Relaxed structures: Pm-3m FeCo(110) on P63/mmc Mg(10-11)

8 cells of FeCo(110) on 5 of Mg(10-11), with [1-1-1] along [4-51-3]; the film is strained by +4.3% and −1.8% in the plane and −1.4% along its normal. The learned potential PET-MAD placed the film on the substrate, for up to three pairs of terminations. DFT then relaxed up to 6 Å on each side of the interface, with the rest of the substrate held and the rest of the film rigid, and the same atoms of each slab alone.

The interface (48 Co, 48 Fe and 50 Mg atoms), relaxed in r2SCAN+rVV10:
146
Lattice="-7.8544 -5.9012 0 7.8544 -5.9012 0 0 0 35.84" pbc="T T F"
Mg 0.004 -10.304 6.897
Mg -4.709 -4.403 6.897
Mg -1.567 -4.403 6.897
Mg 1.575 -4.403 6.897
Mg 4.717 -4.403 6.897
Mg -3.138 -7.115 7.243
Mg 0.004 -7.115 7.243
Mg 3.145 -7.115 7.243
Mg -1.567 -1.214 7.243
Mg 1.575 -1.214 7.243
Mg -1.567 -8.97 9.28
Mg 1.575 -8.971 9.28
Mg -3.138 -3.069 9.28
Mg 0.004 -3.069 9.28
Mg 3.145 -3.069 9.28
Mg 0.001 -11.716 9.701
Mg -4.712 -5.815 9.701
Mg -1.57 -5.814 9.701
Mg 1.572 -5.815 9.701
Mg 4.714 -5.815 9.701
Mg -3.142 -7.667 11.708
Mg 0 -7.667 11.708
Mg 3.142 -7.667 11.708
Mg -1.571 -1.766 11.708
Mg 1.571 -1.766 11.708
Mg -1.571 -10.408 12.11
Mg 1.571 -10.408 12.11
Mg -3.142 -4.507 12.11
Mg 0 -4.507 12.11
Mg 3.142 -4.507 12.11
Mg -4.714 -6.314 14.212
Mg -1.569 -6.315 14.208
Mg 1.571 -6.321 14.227
Mg 4.709 -6.317 14.212
Mg 0 -0.412 14.206
Mg 0.005 -9.116 14.541
Mg 3.147 -9.116 14.542
Mg -3.149 -9.112 14.556
Mg -1.554 -3.211 14.551
Mg 1.579 -3.21 14.567
Mg -3.125 -4.958 16.757
Mg 0.013 -5.008 16.795
Mg 3.14 -5.026 16.812
Mg 6.273 -4.965 16.753
Mg -6.282 -4.944 16.787
Mg -1.566 -7.773 16.882
Mg 1.579 -7.8 16.924
Mg 4.737 -7.784 16.891
Mg -4.702 -7.717 16.925
Mg 0.018 -1.82 16.908
Fe -2.427 -9.308 19.12
Fe -2.428 -6.364 19.145
Fe 1.501 -6.251 19.143
Fe 5.42 -6.33 19.144
Fe -2.434 -3.412 19.145
Fe 1.5 -3.402 19.066
Co -0.438 -10.803 19.212
Fe 1.501 -9.317 19.21
Co -0.424 -7.804 19.241
Co 3.433 -7.798 19.225
Fe -6.354 -6.441 19.154
Co -4.412 -4.91 19.198
Co -0.488 -4.854 19.319
Co 3.478 -4.841 19.342
Co -0.503 -1.947 19.343
Co -4.367 -7.857 19.371
Fe -0.464 -9.306 21.134
Fe -4.393 -3.405 21.129
Co -2.409 -7.83 21.172
Co 1.501 -7.817 21.163
Fe -0.464 -6.354 21.162
Fe 3.461 -6.356 21.164
Fe -4.391 -6.34 21.168
Co -6.354 -4.89 21.158
Co -2.444 -4.879 21.164
Co 1.496 -4.863 21.176
Co 5.442 -4.874 21.166
Fe -0.468 -3.405 21.188
Fe 3.465 -3.405 21.204
Co -2.447 -1.925 21.168
Co 1.495 -1.938 21.178
Fe -0.467 -0.441 21.163
Co -0.461 -10.774 23.145
Fe -2.422 -9.303 23.139
Fe 1.499 -9.302 23.13
Co -0.46 -7.831 23.145
Co 3.459 -7.832 23.144
Fe -6.356 -6.355 23.138
Fe -2.427 -6.352 23.138
Fe 5.425 -6.352 23.137
Fe 1.499 -6.349 23.136
Co -4.395 -4.871 23.145
Fe -2.433 -3.402 23.136
Fe 1.497 -3.402 23.147
Co -4.389 -7.822 23.156
Co -0.468 -4.88 23.154
Co 3.465 -4.882 23.158
Co -0.469 -1.922 23.153
Fe -0.465 -9.302 25.114
Co -2.428 -7.827 25.114
Co 1.499 -7.827 25.114
Fe -4.392 -6.352 25.114
Fe -0.465 -6.352 25.114
Fe 3.462 -6.352 25.114
Co -6.356 -4.877 25.114
Co -2.428 -4.877 25.114
Co 1.499 -4.877 25.114
Co 5.426 -4.877 25.114
Fe -4.392 -3.401 25.114
Fe -0.465 -3.401 25.114
Fe 3.462 -3.401 25.114
Co -2.428 -1.926 25.114
Co 1.499 -1.926 25.114
Fe -0.465 -0.451 25.114
Co -0.465 -10.778 27.086
Fe -2.428 -9.302 27.086
Fe 1.499 -9.302 27.086
Co -4.392 -7.827 27.086
Co -0.465 -7.827 27.086
Co 3.462 -7.827 27.086
Fe -6.356 -6.352 27.086
Fe -2.428 -6.352 27.086
Fe 1.499 -6.352 27.086
Fe 5.426 -6.352 27.086
Co -4.392 -4.877 27.086
Co -0.465 -4.877 27.086
Co 3.462 -4.877 27.086
Fe -2.428 -3.401 27.086
Fe 1.499 -3.401 27.086
Co -0.465 -1.926 27.086
Fe -0.465 -9.302 29.058
Co -2.428 -7.827 29.058
Co 1.499 -7.827 29.058
Fe -4.392 -6.352 29.058
Fe -0.465 -6.352 29.058
Fe 3.462 -6.352 29.058
Co -6.356 -4.877 29.058
Co -2.428 -4.877 29.058
Co 1.499 -4.877 29.058
Co 5.426 -4.877 29.058
Fe -4.392 -3.401 29.058
Fe -0.465 -3.401 29.058
Fe 3.462 -3.401 29.058
Co -2.428 -1.926 29.058
Co 1.499 -1.926 29.058
Fe -0.465 -0.451 29.058

The strained slab of Pm-3m FeCo(110) alone (48 Co and 48 Fe atoms), relaxed in r2SCAN+rVV10:
96
Lattice="-7.8544 -5.9012 0 7.8544 -5.9012 0 0 0 23.04" pbc="T T F"
Co -0.467 -10.777 6.645
Fe -2.431 -9.302 6.604
Fe 1.496 -9.302 6.604
Co -4.394 -7.827 6.645
Co -0.467 -7.827 6.644
Co 3.46 -7.827 6.645
Fe -6.358 -6.352 6.604
Fe -2.431 -6.352 6.604
Fe 1.497 -6.352 6.604
Fe 5.424 -6.352 6.604
Co -4.394 -4.876 6.644
Co -0.467 -4.876 6.645
Co 3.46 -4.876 6.644
Fe -2.431 -3.401 6.604
Fe 1.496 -3.401 6.604
Co -0.467 -1.926 6.644
Fe -0.465 -9.302 8.542
Fe -4.392 -6.352 8.542
Fe -0.466 -6.352 8.543
Fe 3.462 -6.352 8.542
Fe -4.393 -3.401 8.543
Fe -0.465 -3.401 8.542
Fe 3.461 -3.401 8.543
Fe -0.466 -0.45 8.543
Co -2.429 -7.828 8.565
Co 1.498 -7.826 8.565
Co -6.356 -4.877 8.565
Co -2.429 -4.876 8.565
Co 1.498 -4.877 8.565
Co 5.426 -4.876 8.565
Co -2.429 -1.927 8.565
Co 1.498 -1.925 8.565
Co -0.468 -10.777 10.536
Fe -2.431 -9.302 10.536
Fe 1.497 -9.302 10.534
Co -4.395 -7.826 10.536
Co -0.468 -7.828 10.536
Co 3.46 -7.826 10.536
Fe -6.359 -6.352 10.536
Fe -2.43 -6.352 10.534
Fe 1.496 -6.352 10.536
Fe 5.424 -6.352 10.534
Co -4.395 -4.877 10.536
Co -0.468 -4.876 10.536
Co 3.46 -4.877 10.536
Fe -2.432 -3.401 10.536
Fe 1.497 -3.401 10.534
Co -0.468 -1.927 10.536
Fe -0.466 -9.302 12.506
Co -2.43 -7.827 12.506
Co 1.497 -7.827 12.506
Fe -4.394 -6.352 12.506
Fe -0.466 -6.352 12.506
Fe 3.461 -6.352 12.506
Co -6.357 -4.876 12.506
Co -2.43 -4.876 12.506
Co 1.497 -4.876 12.506
Co 5.424 -4.876 12.506
Fe -4.394 -3.401 12.506
Fe -0.466 -3.401 12.506
Fe 3.461 -3.401 12.506
Co -2.43 -1.926 12.506
Co 1.497 -1.926 12.506
Fe -0.466 -0.45 12.506
Co -0.466 -10.778 14.478
Fe -2.43 -9.302 14.478
Fe 1.497 -9.302 14.478
Co -4.394 -7.827 14.478
Co -0.466 -7.827 14.478
Co 3.461 -7.827 14.478
Fe -6.357 -6.352 14.478
Fe -2.43 -6.352 14.478
Fe 1.497 -6.352 14.478
Fe 5.424 -6.352 14.478
Co -4.394 -4.876 14.478
Co -0.466 -4.876 14.478
Co 3.461 -4.876 14.478
Fe -2.43 -3.401 14.478
Fe 1.497 -3.401 14.478
Co -0.466 -1.926 14.478
Fe -0.466 -9.302 16.449
Co -2.43 -7.827 16.449
Co 1.497 -7.827 16.449
Fe -4.394 -6.352 16.449
Fe -0.466 -6.352 16.449
Fe 3.461 -6.352 16.449
Co -6.357 -4.876 16.449
Co -2.43 -4.876 16.449
Co 1.497 -4.876 16.449
Co 5.424 -4.876 16.449
Fe -4.394 -3.401 16.449
Fe -0.466 -3.401 16.449
Fe 3.461 -3.401 16.449
Co -2.43 -1.926 16.449
Co 1.497 -1.926 16.449
Fe -0.466 -0.45 16.449
